Relaxed structures: Imma Ca3GeO(110) on Fd-3m Ge(111)

2 cells of Ca3GeO(110) on 6 of Ge(111), with [001] along [1-21]; the film is strained by +4.4% and +3.9% in the plane and −1.8% along its normal. The learned potential PET-MAD placed the film on the substrate, for up to three pairs of terminations. DFT then relaxed up to 6 Å on each side of the interface, with the rest of the substrate held and the rest of the film rigid, and the same atoms of each slab alone.

The interface (54 Ca, 102 Ge, 6 H and 18 O atoms), relaxed in r2SCAN+rVV10:
180
Lattice="0 6.9296 0 -12.0024 0 0 0 0 60.48" pbc="T T F"
H -9.992 1.156 6.96
H -5.991 1.156 6.96
H -1.99 1.156 6.96
H -11.992 4.621 6.96
H -7.991 4.621 6.96
H -3.99 4.621 6.96
Ge -9.993 1.157 8.502
Ge -5.992 1.157 8.502
Ge -1.992 1.157 8.502
Ge -11.994 4.622 8.502
Ge -7.993 4.622 8.502
Ge -3.992 4.622 8.502
Ge -11.994 2.312 9.281
Ge -7.994 2.312 9.281
Ge -3.993 2.312 9.281
Ge -9.994 5.776 9.281
Ge -5.993 5.776 9.281
Ge -1.992 5.776 9.281
Ge -11.995 2.311 11.726
Ge -7.994 2.311 11.726
Ge -3.993 2.311 11.726
Ge -9.994 5.775 11.726
Ge -5.994 5.775 11.726
Ge -1.993 5.775 11.726
Ge -11.995 0.001 12.548
Ge -7.995 0.001 12.548
Ge -3.994 0.001 12.548
Ge -9.995 3.465 12.548
Ge -5.994 3.465 12.548
Ge -1.994 3.465 12.548
Ge -8.002 0 14.997
Ge -4.001 0 14.997
Ge 0 0 14.997
Ge -10.002 3.465 14.997
Ge -6.001 3.465 14.997
Ge -2 3.465 14.997
Ge -10.002 1.155 15.814
Ge -6.001 1.155 15.814
Ge -2 1.155 15.814
Ge -8.002 4.62 15.814
Ge -4.001 4.62 15.814
Ge 0 4.62 15.814
Ge -10.002 1.155 18.264
Ge -6.001 1.155 18.264
Ge -2 1.155 18.264
Ge -8.002 4.62 18.264
Ge -4.001 4.62 18.264
Ge 0 4.62 18.264
Ge -8.002 2.31 19.08
Ge -4.001 2.31 19.08
Ge 0 2.31 19.08
Ge -10.002 5.775 19.08
Ge -6.001 5.775 19.08
Ge -2 5.775 19.08
Ge -8.002 2.31 21.53
Ge -4.001 2.31 21.53
Ge 0 2.31 21.53
Ge -10.002 5.775 21.53
Ge -6.001 5.775 21.53
Ge -2 5.775 21.53
Ge -8.002 0 22.347
Ge -4.001 0 22.347
Ge 0 0 22.347
Ge -10.002 3.465 22.347
Ge -6.001 3.465 22.347
Ge -2 3.465 22.347
Ge -0.009 0.015 24.789
Ge -9.994 3.468 24.802
Ge -6.007 3.464 24.806
Ge -2.011 3.476 24.803
Ge -7.99 6.928 24.794
Ge -4.02 6.923 24.793
Ge -9.992 1.138 25.589
Ge -6 1.153 25.635
Ge -2.03 1.152 25.591
Ge -11.998 4.633 25.583
Ge -8.002 4.623 25.628
Ge -4.014 4.613 25.628
Ge -9.933 1.11 28.03
Ge -2.092 1.115 28.032
Ge -0.005 4.705 28.021
Ge -6.008 1.151 28.09
Ge -7.994 4.621 28.08
Ge -4.019 4.621 28.081
Ge -0.012 2.304 28.6
Ge -8 2.307 28.986
Ge -6.008 5.771 29.035
Ge -2.014 5.756 28.99
Ge -4.027 2.318 29.068
Ge -9.992 5.755 29.072
O -0.017 2.319 30.454
Ca -6.721 0.786 31.331
Ca -1.363 0.779 31.299
Ca -10.015 1.916 31.307
Ca -7.362 4.187 31.306
Ca -0.668 4.246 31.337
Ca -3.966 5.379 31.319
Ge -4.044 2.312 31.582
Ge -9.985 5.776 31.588
O -8.011 2.313 32.708
O -2.03 5.775 32.715
Ca -3.279 0.406 33.995
Ca -6.048 2.654 34.025
Ca -9.288 3.864 33.998
Ge -6.025 5.77 33.971
Ca -0.054 6.13 34.029
Ca -8.741 0.461 34.055
Ge -0.023 2.301 34.071
Ca -2.719 3.921 34.063
O -4.031 2.298 35.32
O -10.024 5.763 35.318
Ca -5.265 0.65 36.579
Ca -11.266 4.115 36.579
Ca -10.799 0.652 36.74
Ca -2.035 1.984 36.669
Ge -8.028 2.318 36.663
Ca -4.798 4.117 36.74
Ca -8.036 5.448 36.669
Ge -2.027 5.783 36.663
O -0.028 2.319 37.995
O -6.029 5.784 37.995
Ca -7.258 0.521 39.245
Ca -1.257 3.986 39.245
Ge -4.03 2.321 39.324
Ca -10.022 2.657 39.317
Ge -10.031 5.786 39.324
Ca -4.021 6.122 39.317
Ca -0.789 0.524 39.406
Ca -6.791 3.989 39.406
O -8.031 2.319 40.655
O -2.03 5.784 40.655
Ca -9.267 0.65 41.899
Ca -3.266 4.115 41.899
Ca -6.037 1.984 41.989
Ge -0.028 2.318 41.983
Ca -0.036 5.448 41.989
Ge -6.029 5.783 41.983
Ca -2.799 0.652 42.06
Ca -8.8 4.117 42.06
O -4.03 2.319 43.315
O -10.031 5.784 43.315
Ca -11.26 0.521 44.565
Ge -8.032 2.321 44.644
Ca -2.022 2.657 44.637
Ca -5.259 3.986 44.565
Ge -2.031 5.786 44.644
Ca -8.023 6.122 44.637
Ca -4.792 0.524 44.725
Ca -10.793 3.989 44.725
O -0.031 2.319 45.975
O -6.032 5.784 45.975
Ca -1.267 0.65 47.219
Ca -7.268 4.115 47.219
Ca -10.04 1.984 47.309
Ge -4.03 2.318 47.303
Ca -4.038 5.448 47.309
Ge -10.032 5.783 47.303
Ca -6.801 0.652 47.38
Ca -0.8 4.117 47.38
O -8.028 2.312 48.583
O -2.041 5.765 48.586
Ca -3.358 0.432 49.945
Ca -9.234 3.932 49.882
Ge -6.014 5.784 49.894
Ca -0.033 6.121 49.873
Ca -8.715 0.448 50.021
Ge -0.076 2.296 49.962
Ca -6.032 2.723 50.035
Ca -2.751 3.944 50.01
O -10.026 5.76 51.324
O -4.041 2.369 51.462
Ge -8.363 2.346 52.407
Ca -11.216 4.096 52.376
Ge -1.72 5.819 52.434
Ca -10.808 0.601 52.512
Ca -2.11 1.88 52.52
Ca -4.521 4.691 52.723
Ca -7.825 5.296 52.695
Ca -5.729 0.952 52.794
O -5.991 5.937 53.534

The strained slab of Imma Ca3GeO(110) alone (54 Ca, 18 Ge and 18 O atoms), relaxed in r2SCAN+rVV10:
90
Lattice="0 6.9296 0 -12.0024 0 0 0 0 38.4" pbc="T T F"
O -0.07 2.461 7.641
Ca -1.538 1.206 8.437
Ca -0.343 4.406 8.377
Ca -10.236 1.827 8.48
Ca -7.272 4.05 8.644
Ge -4.334 2.35 8.737
Ca -3.944 5.35 8.661
Ca -6.848 0.637 8.779
Ge -9.686 5.807 8.771
O -2.012 5.825 9.717
O -8.04 2.285 9.859
Ca -0.031 6.175 11.144
Ca -3.274 0.481 11.172
Ca -9.337 3.912 11.161
Ca -2.691 3.909 11.248
Ge -5.959 5.747 11.165
Ca -8.84 0.479 11.301
Ge -0.046 2.313 11.281
Ca -6.033 2.631 11.304
O -4.026 2.296 12.581
O -10.031 5.774 12.58
Ca -5.265 0.65 13.798
Ca -11.266 4.115 13.798
Ca -2.035 1.984 13.888
Ge -8.028 2.318 13.881
Ca -8.036 5.449 13.888
Ge -2.027 5.783 13.881
Ca -10.799 0.652 13.959
Ca -4.798 4.117 13.959
O -0.027 2.319 15.213
O -6.028 5.784 15.213
Ca -7.258 0.521 16.463
Ge -4.029 2.321 16.542
Ca -10.021 2.657 16.536
Ca -1.256 3.986 16.463
Ge -10.031 5.786 16.542
Ca -4.02 6.122 16.536
Ca -0.789 0.524 16.624
Ca -6.79 3.989 16.624
O -8.031 2.32 17.873
O -2.03 5.784 17.873
Ca -9.267 0.65 19.118
Ca -3.266 4.115 19.118
Ca -6.037 1.984 19.208
Ge -0.028 2.318 19.201
Ca -0.036 5.449 19.208
Ge -6.029 5.783 19.201
Ca -2.799 0.652 19.279
Ca -8.8 4.117 19.279
O -4.029 2.319 20.533
O -10.031 5.784 20.533
Ca -11.26 0.521 21.783
Ca -5.259 3.986 21.783
Ca -4.792 0.524 21.944
Ge -8.032 2.321 21.862
Ca -2.021 2.657 21.856
Ca -10.793 3.989 21.944
Ge -2.03 5.786 21.862
Ca -8.023 6.122 21.856
O -0.031 2.32 23.193
O -6.032 5.784 23.193
Ca -1.267 0.65 24.438
Ca -7.268 4.115 24.438
Ca -10.039 1.984 24.528
Ge -4.03 2.318 24.521
Ca -4.038 5.449 24.528
Ge -10.031 5.783 24.521
Ca -6.801 0.652 24.599
Ca -0.8 4.117 24.599
O -8.028 2.312 25.802
O -2.041 5.765 25.805
Ca -9.234 3.933 27.101
Ge -6.013 5.785 27.112
Ca -0.033 6.121 27.091
Ca -8.715 0.449 27.239
Ca -3.358 0.432 27.163
Ge -0.076 2.296 27.18
Ca -2.75 3.944 27.229
Ca -6.031 2.723 27.253
O -10.026 5.761 28.543
O -4.041 2.369 28.68
Ge -8.363 2.346 29.626
Ca -11.216 4.096 29.595
Ca -10.807 0.601 29.731
Ca -2.11 1.88 29.738
Ge -1.72 5.819 29.653
Ca -4.52 4.691 29.942
Ca -7.825 5.296 29.914
Ca -5.728 0.952 30.012
O -5.991 5.937 30.752

The interface (54 Ca, 102 Ge, 6 H and 18 O atoms), relaxed in r2SCAN+rVV10:
180
Lattice="0 6.9296 0 -12.0024 0 0 0 0 61.44" pbc="T T F"
H -9.992 1.156 6.974
H -5.991 1.156 6.974
H -1.99 1.156 6.974
H -11.992 4.621 6.974
H -7.991 4.621 6.974
H -3.99 4.621 6.974
Ge -9.993 1.157 8.516
Ge -5.992 1.157 8.516
Ge -1.992 1.157 8.516
Ge -11.994 4.622 8.516
Ge -7.993 4.622 8.516
Ge -3.992 4.622 8.516
Ge -11.994 2.312 9.295
Ge -7.994 2.312 9.295
Ge -3.993 2.312 9.295
Ge -9.994 5.776 9.295
Ge -5.993 5.776 9.295
Ge -1.992 5.776 9.295
Ge -11.995 2.311 11.74
Ge -7.994 2.311 11.74
Ge -3.993 2.311 11.74
Ge -9.994 5.775 11.74
Ge -5.994 5.775 11.74
Ge -1.993 5.775 11.74
Ge -11.995 0.001 12.562
Ge -7.995 0.001 12.562
Ge -3.994 0.001 12.562
Ge -9.995 3.465 12.562
Ge -5.994 3.465 12.562
Ge -1.994 3.465 12.562
Ge -8.002 0 15.011
Ge -4.001 0 15.011
Ge 0 0 15.011
Ge -10.002 3.465 15.011
Ge -6.001 3.465 15.011
Ge -2 3.465 15.011
Ge -10.002 1.155 15.828
Ge -6.001 1.155 15.828
Ge -2 1.155 15.828
Ge -8.002 4.62 15.828
Ge -4.001 4.62 15.828
Ge 0 4.62 15.828
Ge -10.002 1.155 18.277
Ge -6.001 1.155 18.277
Ge -2 1.155 18.277
Ge -8.002 4.62 18.277
Ge -4.001 4.62 18.277
Ge 0 4.62 18.277
Ge -8.002 2.31 19.094
Ge -4.001 2.31 19.094
Ge 0 2.31 19.094
Ge -10.002 5.775 19.094
Ge -6.001 5.775 19.094
Ge -2 5.775 19.094
Ge -8.002 2.31 21.544
Ge -4.001 2.31 21.544
Ge 0 2.31 21.544
Ge -10.002 5.775 21.544
Ge -6.001 5.775 21.544
Ge -2 5.775 21.544
Ge -8.002 0 22.361
Ge -4.001 0 22.361
Ge 0 0 22.361
Ge -10.002 3.465 22.361
Ge -6.001 3.465 22.361
Ge -2 3.465 22.361
Ge -3.967 0.002 24.813
Ge -10.013 3.497 24.803
Ge -5.986 3.476 24.803
Ge -1.963 3.456 24.843
Ge -8.005 6.907 24.817
Ge -0.053 6.928 24.807
Ge -10.037 1.159 25.474
Ge -5.985 1.151 25.559
Ge -3.971 4.612 25.591
Ge -2.007 1.163 25.74
Ge -7.997 4.581 25.657
Ge -11.982 4.65 25.712
Ge -10.146 1.247 27.868
Ge -5.911 1.102 27.981
Ge -4.013 4.583 28.017
Ge -7.906 4.561 28.131
Ge -2.047 1.162 28.246
Ge -0.073 4.69 28.215
Ge -8.059 2.059 28.815
Ge -9.834 5.945 28.86
Ge -5.933 5.73 28.984
Ge -11.999 2.399 29.098
Ge -4.016 2.401 29.136
Ge -2.192 5.701 29.189
Ca -0.059 6.867 30.656
Ge -8.991 0.543 30.928
Ca -5.962 1.03 30.907
Ca -9.422 3.718 30.968
Ca -5.384 4.555 31.722
O -7.431 3.898 32.119
O -0.924 0.819 32.431
Ca -1.855 2.756 32.625
Ca -8.102 5.697 33.391
Ca -11.01 1.033 33.499
Ge -11.068 4.351 33.463
Ca -2.022 6.183 33.504
Ge -5.149 0.287 33.565
Ca -7.627 2.316 33.636
O -2.836 4.064 34.544
O -8.986 0.683 34.791
Ca -4.082 2.27 35.601
Ca -1.002 3.822 35.887
Ca -4.041 5.61 35.945
Ca -10.226 5.947 36.001
Ca -7.038 0.323 36.132
Ca -9.782 2.477 36.139
Ge -0.981 0.649 36.157
Ge -7.061 4.104 36.159
O -5.02 0.609 37.353
O -11.021 4.073 37.353
Ca -6.256 2.278 38.598
Ca -0.255 5.743 38.598
Ge -9.02 0.61 38.681
Ca -3.026 0.944 38.688
Ge -3.018 4.074 38.681
Ca -9.027 4.409 38.688
Ca -11.79 2.276 38.759
Ca -5.789 5.741 38.759
O -1.018 0.609 40.013
O -7.02 4.074 40.013
Ca -11.013 0.271 41.336
Ge -5.021 0.607 41.342
Ca -8.249 2.407 41.263
Ca -5.012 3.736 41.336
Ge -11.022 4.071 41.342
Ca -2.248 5.872 41.263
Ca -1.781 2.404 41.424
Ca -7.782 5.868 41.424
O -9.022 0.609 42.673
O -3.021 4.073 42.673
Ca -10.258 2.278 43.918
Ca -4.257 5.743 43.918
Ge -1.019 0.61 44.001
Ca -7.028 0.944 44.008
Ge -7.021 4.074 44.001
Ca -1.027 4.409 44.008
Ca -3.79 2.276 44.079
Ca -9.791 5.741 44.079
O -5.021 0.609 45.333
O -11.022 4.074 45.333
Ca -0.249 2.407 46.583
Ca -6.25 5.872 46.583
Ca -3.013 0.271 46.656
Ge -9.023 0.607 46.662
Ca -5.783 2.404 46.744
Ca -9.014 3.736 46.656
Ge -3.022 4.071 46.662
Ca -11.784 5.868 46.744
O -1.022 0.609 47.993
O -7.023 4.073 47.993
Ca -2.258 2.278 49.238
Ca -8.259 5.743 49.238
Ge -5.042 0.599 49.272
Ge -11.025 4.029 49.26
Ca -5.024 4.467 49.267
Ca -11.036 0.964 49.366
Ca -7.83 2.283 49.443
Ca -1.779 5.71 49.426
O -3.055 4.067 50.551
O -9.023 0.62 50.762
Ca -4.323 2.41 51.636
Ge -7.12 4.12 51.841
Ca -10.336 5.788 51.798
Ge -1.01 0.49 51.979
Ca -1.128 3.555 52.012
Ca -6.897 0.306 52.059
Ca -9.931 2.575 52.198
Ca -3.853 5.788 52.163
O -11.215 4.185 53.078
O -5.021 1.03 53.28
Ca -5.802 3.099 54.3
Ca -3.04 1.106 54.412
Ge -3.069 4.061 54.407
Ca -0.442 5.301 54.465

The strained slab of Imma Ca3GeO(110) alone (54 Ca, 18 Ge and 18 O atoms), relaxed in r2SCAN+rVV10:
90
Lattice="0 6.9296 0 -12.0024 0 0 0 0 38.4" pbc="T T F"
Ca -8.983 3.645 7.406
Ge -9.003 0.587 7.501
Ca -11.652 6.301 7.46
Ca -6.419 6.279 7.551
O -7.143 4.296 8.628
O -0.856 0.555 8.805
Ca -2.103 2.209 9.633
Ca -7.554 2.101 9.8
Ca -10.957 1.179 9.882
Ge -11.165 4.228 9.868
Ge -4.888 0.493 9.967
Ca -5.202 4.354 10.017
Ca -8.462 5.651 9.979
Ca -1.814 5.924 10.076
O -3.044 4.058 11.12
O -9 0.683 11.3
Ca -4.133 2.34 12.424
Ca -1.003 3.756 12.493
Ca -7.026 0.315 12.574
Ge -1.067 0.685 12.612
Ca -9.688 2.551 12.59
Ge -6.977 4.08 12.563
Ca -10.35 6.081 12.555
Ca -3.81 5.828 12.656
O -5.021 0.642 13.877
O -11.023 4.107 13.877
Ca -6.258 2.312 15.121
Ca -0.256 5.776 15.121
Ge -9.021 0.643 15.205
Ca -3.028 0.978 15.211
Ge -3.02 4.108 15.205
Ca -9.029 4.443 15.211
Ca -11.792 2.31 15.282
Ca -5.79 5.774 15.282
O -1.02 0.643 16.537
O -7.021 4.108 16.537
Ca -8.251 2.44 17.787
Ca -2.249 5.905 17.787
Ca -11.014 0.305 17.859
Ge -5.022 0.64 17.866
Ca -1.782 2.437 17.948
Ca -5.013 3.769 17.859
Ge -11.023 4.105 17.866
Ca -7.783 5.902 17.948
O -9.024 0.642 19.197
O -3.022 4.107 19.197
Ca -10.26 2.312 20.441
Ca -4.259 5.776 20.441
Ge -1.021 0.643 20.525
Ca -7.03 0.978 20.531
Ge -7.022 4.108 20.525
Ca -1.029 4.443 20.531
Ca -3.792 2.31 20.602
Ca -9.793 5.774 20.602
O -5.022 0.643 21.857
O -11.023 4.108 21.857
Ca -0.25 2.44 23.107
Ca -6.251 5.905 23.107
Ca -3.014 0.305 23.179
Ge -9.024 0.64 23.186
Ca -9.015 3.769 23.179
Ge -3.023 4.105 23.186
Ca -5.784 2.437 23.268
Ca -11.785 5.902 23.268
O -1.024 0.642 24.517
O -7.025 4.107 24.517
Ge -5.043 0.632 25.796
Ca -2.26 2.312 25.761
Ge -11.026 4.063 25.784
Ca -5.025 4.5 25.791
Ca -8.261 5.776 25.761
Ca -11.038 0.998 25.89
Ca -1.781 5.744 25.95
Ca -7.832 2.316 25.966
O -3.056 4.1 27.075
O -9.024 0.654 27.285
Ca -4.325 2.444 28.159
Ca -10.337 5.822 28.321
Ge -7.121 4.154 28.364
Ge -1.011 0.524 28.502
Ca -1.129 3.589 28.536
Ca -6.899 0.339 28.582
Ca -9.933 2.608 28.722
Ca -3.854 5.822 28.687
O -11.216 4.218 29.601
O -5.022 1.064 29.803
Ca -5.803 3.133 30.823
Ca -3.042 1.14 30.935
Ge -3.07 4.095 30.931
Ca -0.443 5.335 30.989
